Relaxed structures: I-42d CuAlSe2(110) on Fm-3m Rb2Se(110)

2 cells of CuAlSe2(110) on 2 of Rb2Se(110), with [1-10] along [001]; the film is strained by +2.6% and +1.4% in the plane and −1.6% along its normal. The learned potential PET-MAD placed the film on the substrate, for up to three pairs of terminations. DFT then relaxed up to 6 Å on each side of the interface, with the rest of the substrate held and the rest of the film rigid, and the same atoms of each slab alone.

The interface (24 Al, 24 Cu, 28 Rb and 62 Se atoms), relaxed in r2SCAN+rVV10:
138
Lattice="0 7.9927 0 -11.3034 0 0 0 0 56" pbc="T T F"
Rb -8.485 1.882 7.413
Rb -2.833 1.882 7.413
Rb -8.483 6.105 7.412
Rb -2.832 6.105 7.412
Se -5.664 7.99 7.62
Se -0.012 7.99 7.62
Se -8.485 3.995 10.169
Se -2.834 3.995 10.169
Rb -5.654 2.016 10.318
Rb -0.003 2.016 10.318
Rb -5.657 5.972 10.323
Rb -0.005 5.972 10.323
Se -5.652 0 13.098
Se 0 0 13.098
Rb -8.477 1.998 13.098
Rb -2.826 1.998 13.098
Rb -8.477 5.994 13.098
Rb -2.826 5.994 13.098
Rb -5.652 1.998 15.924
Rb 0 1.998 15.924
Se -8.477 3.996 15.924
Se -2.826 3.996 15.924
Rb -5.652 5.994 15.924
Rb 0 5.994 15.924
Se -5.652 0 18.75
Se 0 0 18.75
Rb -8.477 1.998 18.75
Rb -2.826 1.998 18.75
Rb -8.477 5.994 18.75
Rb -2.826 5.994 18.75
Se -8.578 4.057 21.315
Rb -5.816 2.26 21.502
Rb -0.104 6.029 21.506
Se -2.731 3.867 21.632
Rb -11.18 1.954 21.691
Rb -5.563 5.836 21.762
Rb -3.323 1.417 24.182
Rb -9.12 4.992 24.365
Se -0.374 0.002 24.534
Se -6.039 4.066 24.642
Rb -1.804 4.861 25.171
Rb -7.205 0.951 25.582
Se -9.77 2.674 26.641
Se -4.095 6.752 26.594
Al -11.022 0.637 26.719
Al -5.343 4.707 26.771
Se -3.872 2.751 27.101
Se -9.514 6.732 27.082
Cu -10.53 4.61 27.707
Cu -4.808 0.618 27.816
Cu -8.499 2.983 28.671
Cu -2.842 6.972 28.658
Se -1.122 0.711 28.757
Se -6.778 4.724 28.782
Se -1.246 4.85 28.929
Se -6.89 0.849 28.975
Al -2.435 2.726 28.968
Al -8.107 6.729 28.985
Cu -11.026 0.77 30.751
Al -5.341 0.807 30.833
Se -9.656 2.8 30.804
Al -11.019 4.806 30.811
Cu -5.368 4.761 30.764
Se -3.994 6.788 30.8
Se -3.947 2.776 30.851
Se -9.617 6.771 30.858
Se -6.792 0.796 32.747
Se -1.14 4.792 32.747
Se -1.137 0.768 32.756
Al -8.181 2.782 32.751
Cu -2.517 2.779 32.752
Se -6.789 4.765 32.756
Cu -8.169 6.776 32.752
Al -2.53 6.778 32.751
Al -11.007 0.784 34.692
Cu -5.343 0.784 34.689
Se -9.615 2.767 34.689
Se -3.966 2.795 34.697
Cu -10.995 4.78 34.689
Al -5.355 4.78 34.692
Se -9.617 6.791 34.697
Se -3.963 6.764 34.689
Se -6.789 0.768 36.636
Se -1.14 0.796 36.627
Cu -8.169 2.779 36.632
Al -2.53 2.782 36.631
Se -6.792 4.792 36.627
Se -1.137 4.765 36.636
Al -8.181 6.778 36.631
Cu -2.517 6.776 36.632
Cu -10.995 0.784 38.569
Al -5.355 0.784 38.572
Se -9.617 2.795 38.577
Se -3.963 2.767 38.569
Al -11.007 4.78 38.572
Cu -5.343 4.78 38.569
Se -9.615 6.764 38.569
Se -3.966 6.791 38.577
Se -6.792 0.796 40.508
Se -1.137 0.768 40.516
Al -8.181 2.782 40.512
Cu -2.517 2.779 40.512
Se -6.789 4.765 40.516
Se -1.14 4.792 40.508
Cu -8.169 6.776 40.512
Al -2.53 6.778 40.512
Cu -5.343 0.784 42.449
Se -9.615 2.767 42.449
Cu -10.995 4.78 42.449
Se -3.963 6.764 42.449
Al -11.007 0.784 42.452
Se -3.966 2.795 42.457
Al -5.355 4.78 42.452
Se -9.617 6.791 42.457
Se -6.789 0.772 44.372
Se -1.193 0.807 44.36
Al -2.561 2.815 44.409
Se -6.845 4.803 44.36
Se -1.137 4.769 44.372
Al -8.213 6.812 44.409
Cu -8.196 2.763 44.502
Cu -2.544 6.759 44.502
Al -5.339 0.747 46.326
Se -4.046 2.799 46.294
Al -10.99 4.743 46.326
Se -9.698 6.795 46.294
Se -9.735 2.69 46.364
Se -4.083 6.686 46.364
Cu -0.076 0.661 46.503
Cu -5.728 4.658 46.503
Cu -2.108 2.71 47.65
Al -7.692 2.941 47.555
Cu -7.76 6.706 47.65
Al -2.041 6.938 47.555
Se -6.757 0.847 48.222
Se -1.105 4.843 48.222
Se -1.169 0.796 48.6
Se -6.821 4.793 48.6

The strained slab of I-42d CuAlSe2(110) alone (24 Al, 24 Cu and 48 Se atoms), relaxed in r2SCAN+rVV10:
96
Lattice="0 7.9927 0 -11.3034 0 0 0 0 35.84" pbc="T T F"
Se -9.631 2.801 6.925
Se -3.979 6.796 6.924
Se -3.935 2.848 7.277
Se -9.586 6.846 7.277
Cu -4.932 0.723 7.846
Cu -10.584 4.721 7.846
Al -10.512 0.948 7.976
Al -4.861 4.944 7.975
Cu -8.53 2.648 9.014
Cu -2.882 6.641 9.014
Se -1.259 0.69 9.157
Se -6.864 0.795 9.222
Al -2.523 2.745 9.183
Se -6.911 4.687 9.158
Se -1.213 4.791 9.222
Al -8.175 6.741 9.184
Cu -11.026 0.764 11.025
Cu -5.374 4.76 11.025
Al -5.383 0.816 11.119
Se -3.959 2.775 11.145
Al -11.035 4.812 11.119
Se -9.611 6.771 11.145
Se -9.665 2.804 11.155
Se -4.013 6.801 11.155
Se -6.79 0.798 13.065
Se -1.135 0.771 13.074
Al -8.179 2.784 13.069
Cu -2.515 2.782 13.07
Se -6.787 4.767 13.074
Se -1.138 4.795 13.065
Cu -8.167 6.778 13.07
Al -2.527 6.781 13.069
Al -11.005 0.786 15.01
Cu -5.341 0.786 15.007
Se -9.613 2.77 15.007
Se -3.963 2.797 15.015
Cu -10.992 4.782 15.007
Al -5.353 4.783 15.01
Se -9.615 6.794 15.015
Se -3.961 6.766 15.007
Se -1.138 0.798 16.945
Al -2.527 2.784 16.949
Se -6.79 4.795 16.945
Al -8.179 6.781 16.949
Se -6.787 0.771 16.954
Cu -8.167 2.782 16.95
Se -1.135 4.767 16.954
Cu -2.515 6.778 16.95
Cu -10.992 0.786 18.887
Al -5.353 0.786 18.89
Se -9.615 2.797 18.895
Se -3.961 2.77 18.887
Al -11.005 4.783 18.89
Cu -5.341 4.782 18.887
Se -9.613 6.766 18.887
Se -3.963 6.794 18.895
Se -6.79 0.798 20.826
Se -1.135 0.771 20.834
Al -8.179 2.784 20.829
Cu -2.515 2.782 20.83
Se -6.787 4.767 20.834
Se -1.138 4.795 20.826
Cu -8.167 6.778 20.83
Al -2.527 6.781 20.829
Al -11.005 0.786 22.77
Cu -5.341 0.786 22.767
Se -9.613 2.77 22.767
Se -3.963 2.797 22.775
Cu -10.992 4.782 22.767
Al -5.353 4.783 22.77
Se -9.615 6.794 22.775
Se -3.961 6.766 22.767
Se -6.787 0.775 24.69
Se -1.191 0.809 24.678
Al -2.559 2.818 24.727
Se -6.843 4.805 24.678
Se -1.135 4.771 24.69
Al -8.211 6.814 24.727
Cu -8.194 2.765 24.82
Cu -2.542 6.761 24.82
Al -5.336 0.749 26.644
Se -4.044 2.802 26.612
Al -10.988 4.746 26.644
Se -9.695 6.798 26.612
Se -9.733 2.692 26.682
Se -4.081 6.689 26.682
Cu -0.074 0.664 26.821
Cu -5.726 4.66 26.821
Al -7.69 2.944 27.873
Al -2.038 6.94 27.873
Cu -2.106 2.712 27.967
Cu -7.758 6.709 27.967
Se -6.755 0.85 28.54
Se -1.103 4.846 28.54
Se -1.167 0.799 28.918
Se -6.819 4.795 28.918
